Relaxed surfaces of La4Au3Ge (Pmm2)

Miller indices refer to the conventional cell with roughly a = 4.2 Å, b = 4.7 Å, c = 11.4 Å. A slab's termination, or an adsorbate's site, needn't be the most stable one. Unless it was free, the lattice is the bulk crystal's, which may come from another functional.

A (001) slab (3 Au, 1 Ge and 4 La atoms), relaxed in RPBE with the first 4 atoms held:
8
Lattice="4.2208 0 0 0 4.7392 0 0 0 24.5024" pbc="T T F"
La 2.11 0 6.658
Au 0 2.37 7.154
Au 0 0 9.1
La 2.11 2.37 9.769
La 0 0 12.353
Ge 2.11 2.37 12.982
Au 2.11 0 14.921
La 0 2.37 15.388

A (001) slab (3 Au, 1 Ge and 4 La atoms), relaxed in RPBE with the first 4 atoms held:
8
Lattice="4.2208 0 0 0 4.7392 0 0 0 24.5024" pbc="T T F"
La 0 2.37 6.659
Au 2.11 0 7.115
Ge 2.11 2.37 9.095
La 0 0 9.653
La 2.11 2.37 12.277
Au 0 0 12.934
Au 0 2.37 14.888
La 2.11 0 15.386

A (001) slab with O added as an adsorbate (6 Au, 2 Ge, 8 La and 1 O atoms), relaxed in RPBE with the first 8 atoms held:
17
Lattice="4.2208 4.7392 0 -4.2208 4.7392 0 0 0 24.5024" pbc="T T F"
La 0 2.37 6.659
La 0 7.109 6.659
Au -2.11 4.739 7.115
Au 2.11 4.739 7.115
Ge -2.11 2.37 9.095
Ge 2.11 2.37 9.095
La 0 0 9.653
La 0 4.739 9.653
La 2.109 2.371 12.365
La 2.108 7.107 12.365
Au -0.001 9.477 12.797
Au -0.005 4.738 12.93
Au -0.003 2.21 14.745
Au -0.005 7.264 14.747
La -1.837 4.737 15.758
La 1.826 4.737 15.759
O -0.006 4.735 16.877

A (001) slab with O added as an adsorbate (6 Au, 2 Ge, 8 La and 1 O atoms), relaxed in RPBE with the first 8 atoms held:
17
Lattice="4.2208 4.7392 0 -4.2208 4.7392 0 0 0 24.5024" pbc="T T F"
La -2.11 4.739 6.658
La 2.11 4.739 6.658
Au 0 2.37 7.154
Au 0 7.109 7.154
Au 0 0 9.1
Au 0 4.739 9.1
La -2.11 2.37 9.769
La 2.11 2.37 9.769
La -0.015 4.74 12.421
La 4.206 4.738 12.421
Ge 2.089 7.109 12.779
Ge 2.091 2.37 12.952
Au -2.131 4.495 14.762
Au 2.09 4.984 14.762
La 0.26 2.37 15.716
La -0.305 7.109 15.721
O 2.088 2.37 16.836

A (001) slab with CO added as an adsorbate (6 Au, 1 C, 2 Ge, 8 La and 1 O atoms), relaxed in RPBE with the first 8 atoms held:
18
Lattice="4.2208 4.7392 0 -4.2208 4.7392 0 0 0 24.5024" pbc="T T F"
La 0 2.37 6.659
La 0 7.109 6.659
Au -2.11 4.739 7.115
Au 2.11 4.739 7.115
Ge -2.11 2.37 9.095
Ge 2.11 2.37 9.095
La 0 0 9.653
La 0 4.739 9.653
La -2.1 2.367 12.343
La -2.1 7.062 12.365
Au 0.037 4.665 12.882
Au 0.013 9.442 12.868
Au -0.057 2.387 14.803
Au -0.027 6.967 14.787
La 2.297 4.731 15.609
La -2.211 4.639 15.717
C -0.078 0.98 16.774
O 0.969 1.159 17.479

A (001) slab with CO added as an adsorbate (6 Au, 1 C, 2 Ge, 8 La and 1 O atoms), relaxed in RPBE with the first 8 atoms held:
18
Lattice="4.2208 4.7392 0 -4.2208 4.7392 0 0 0 24.5024" pbc="T T F"
La 0 2.37 6.659
La 0 7.109 6.659
Au -2.11 4.739 7.115
Au 2.11 4.739 7.115
Ge -2.11 2.37 9.095
Ge 2.11 2.37 9.095
La 0 0 9.653
La 0 4.739 9.653
La -2.096 2.359 12.414
La -2.096 7.119 12.414
Au -4.18 4.739 12.845
Au 0.012 4.739 12.873
Au 0.069 2.429 14.852
Au 0.069 7.05 14.852
La 2.425 4.739 15.739
La -2.118 4.739 15.775
C -4.2 4.739 17.323
O -3.161 4.739 17.998

A (001) slab with CO added as an adsorbate (6 Au, 1 C, 2 Ge, 8 La and 1 O atoms), relaxed in RPBE with the first 8 atoms held:
18
Lattice="4.2208 4.7392 0 -4.2208 4.7392 0 0 0 24.5024" pbc="T T F"
La -2.11 4.739 6.658
La 2.11 4.739 6.658
Au 0 2.37 7.154
Au 0 7.109 7.154
Au 0 0 9.1
Au 0 4.739 9.1
La -2.11 2.37 9.769
La 2.11 2.37 9.769
La -0.044 4.747 12.315
La 4.214 4.74 12.423
Ge 2.081 2.377 12.932
Ge 2.079 7.077 12.998
Au -2.151 4.764 14.842
Au 2.01 4.773 14.791
La -0.003 2.454 15.489
La -0.051 7.162 15.503
C 0.282 4.606 16.732
O 0.26 5.602 17.455

A (001) slab (6 Au, 2 Ge and 8 La atoms), relaxed in RPBE with the first 8 atoms held:
16
Lattice="4.2208 4.7392 0 -4.2208 4.7392 0 0 0 24.5024" pbc="T T F"
La 0 2.37 6.659
La 0 7.109 6.659
Au -2.11 4.739 7.115
Au 2.11 4.739 7.115
Ge -2.11 2.37 9.095
Ge 2.11 2.37 9.095
La 0 0 9.653
La 0 4.739 9.653
La -2.066 2.368 12.273
La -2.066 7.11 12.273
Au -4.173 4.739 12.949
Au 0.043 4.739 12.954
Au 0.081 2.37 14.902
Au 0.081 7.109 14.902
La -2.025 4.739 15.41
La 2.189 4.739 15.408

A (001) slab with H added as an adsorbate (6 Au, 2 Ge, 1 H and 8 La atoms), relaxed in RPBE with the first 8 atoms held:
17
Lattice="4.2208 4.7392 0 -4.2208 4.7392 0 0 0 24.5024" pbc="T T F"
La 0 2.37 6.659
La 0 7.109 6.659
Au -2.11 4.739 7.115
Au 2.11 4.739 7.115
Ge -2.11 2.37 9.095
Ge 2.11 2.37 9.095
La 0 0 9.653
La 0 4.739 9.653
La -2.11 2.37 12.336
La 2.11 2.37 12.336
Au 0 0 12.93
Au 0 4.739 12.857
Au 0 2.471 14.806
Au 0 7.007 14.806
La -2.287 4.739 15.565
La 2.287 4.739 15.565
H 0 0 16.897

A (001) slab with H added as an adsorbate (6 Au, 2 Ge, 1 H and 8 La atoms), relaxed in RPBE with the first 8 atoms held:
17
Lattice="4.2208 4.7392 0 -4.2208 4.7392 0 0 0 24.5024" pbc="T T F"
La 0 2.37 6.659
La 0 7.109 6.659
Au -2.11 4.739 7.115
Au 2.11 4.739 7.115
Ge -2.11 2.37 9.095
Ge 2.11 2.37 9.095
La 0 0 9.653
La 0 4.739 9.653
La -2.11 2.37 12.301
La 2.11 2.37 12.299
Au 0 0 12.934
Au 0 4.739 12.934
H -2.11 2.37 14.815
Au 0.038 2.37 14.893
Au -0.038 7.109 14.893
La 2.11 4.717 15.424
La -2.11 4.762 15.424

A (001) slab with H added as an adsorbate (6 Au, 2 Ge, 1 H and 8 La atoms), relaxed in RPBE with the first 8 atoms held:
17
Lattice="4.2208 4.7392 0 -4.2208 4.7392 0 0 0 24.5024" pbc="T T F"
La -2.11 4.739 6.658
La 2.11 4.739 6.658
Au 0 2.37 7.154
Au 0 7.109 7.154
Au 0 0 9.1
Au 0 4.739 9.1
La -2.11 2.37 9.769
La 2.11 2.37 9.769
La 0 0 12.398
La 0 4.739 12.398
Ge 2.11 2.37 12.859
Ge -2.11 2.37 12.988
Au 2.11 4.582 14.839
Au -2.11 4.897 14.839
La -0.181 2.37 15.561
La 0.181 7.109 15.561
H -2.11 2.37 16.842

A (001) slab with H added as an adsorbate (6 Au, 2 Ge, 1 H and 8 La atoms), relaxed in RPBE with the first 8 atoms held:
17
Lattice="4.2208 4.7392 0 -4.2208 4.7392 0 0 0 24.5024" pbc="T T F"
La 0 2.37 6.659
La 0 7.109 6.659
Au -2.11 4.739 7.115
Au 2.11 4.739 7.115
Ge -2.11 2.37 9.095
Ge 2.11 2.37 9.095
La 0 0 9.653
La 0 4.739 9.653
La -2.104 7.109 12.284
La 2.104 7.109 12.284
Au 0 0.028 12.998
Au 0 4.711 12.998
Au 0 2.37 14.912
Au 0 7.109 14.935
La -2.11 4.739 15.437
La 2.11 4.739 15.437
H 0 2.37 16.643

A (001) slab with N added as an adsorbate (6 Au, 2 Ge, 8 La and 1 N atoms), relaxed in RPBE with the first 8 atoms held:
17
Lattice="4.2208 4.7392 0 -4.2208 4.7392 0 0 0 24.5024" pbc="T T F"
La 0 2.37 6.659
La 0 7.109 6.659
Au -2.11 4.739 7.115
Au 2.11 4.739 7.115
Ge -2.11 2.37 9.095
Ge 2.11 2.37 9.095
La 0 0 9.653
La 0 4.739 9.653
La 1.948 7.109 12.448
Au -0.137 4.647 12.796
Au 4.084 4.831 12.796
La -2.073 7.109 12.798
N 1.507 7.109 14.734
Au -0.187 2.37 14.871
La -3.129 4.294 15.692
La 1.092 5.185 15.692
Au -1.548 7.109 16.048

A (001) slab with N added as an adsorbate (6 Au, 2 Ge, 8 La and 1 N atoms), relaxed in RPBE with the first 8 atoms held:
17
Lattice="4.2208 4.7392 0 -4.2208 4.7392 0 0 0 24.5024" pbc="T T F"
La 0 2.37 6.659
La 0 7.109 6.659
Au -2.11 4.739 7.115
Au 2.11 4.739 7.115
Ge -2.11 2.37 9.095
Ge 2.11 2.37 9.095
La 0 0 9.653
La 0 4.739 9.653
La 2.11 2.37 12.36
La -2.11 2.37 12.528
Au 0 0 12.904
Au 0 4.739 12.904
N -2.11 2.37 14.93
Au 0.369 2.37 14.866
Au -0.369 7.109 14.866
La -2.11 4.509 15.59
La 2.11 4.969 15.59

A (001) slab with N added as an adsorbate (6 Au, 2 Ge, 8 La and 1 N atoms), relaxed in RPBE with the first 8 atoms held:
17
Lattice="4.2208 4.7392 0 -4.2208 4.7392 0 0 0 24.5024" pbc="T T F"
La 0 2.37 6.659
La 0 7.109 6.659
Au -2.11 4.739 7.115
Au 2.11 4.739 7.115
Ge -2.11 2.37 9.095
Ge 2.11 2.37 9.095
La 0 0 9.653
La 0 4.739 9.653
La -2.109 7.109 12.373
La 2.109 7.109 12.373
Au 0 4.74 12.811
Au 0 0.003 12.868
Au 0 2.503 14.74
Au 0 6.99 14.737
La -2.385 4.744 15.859
La 2.385 4.744 15.859
N 0 9.455 16.869
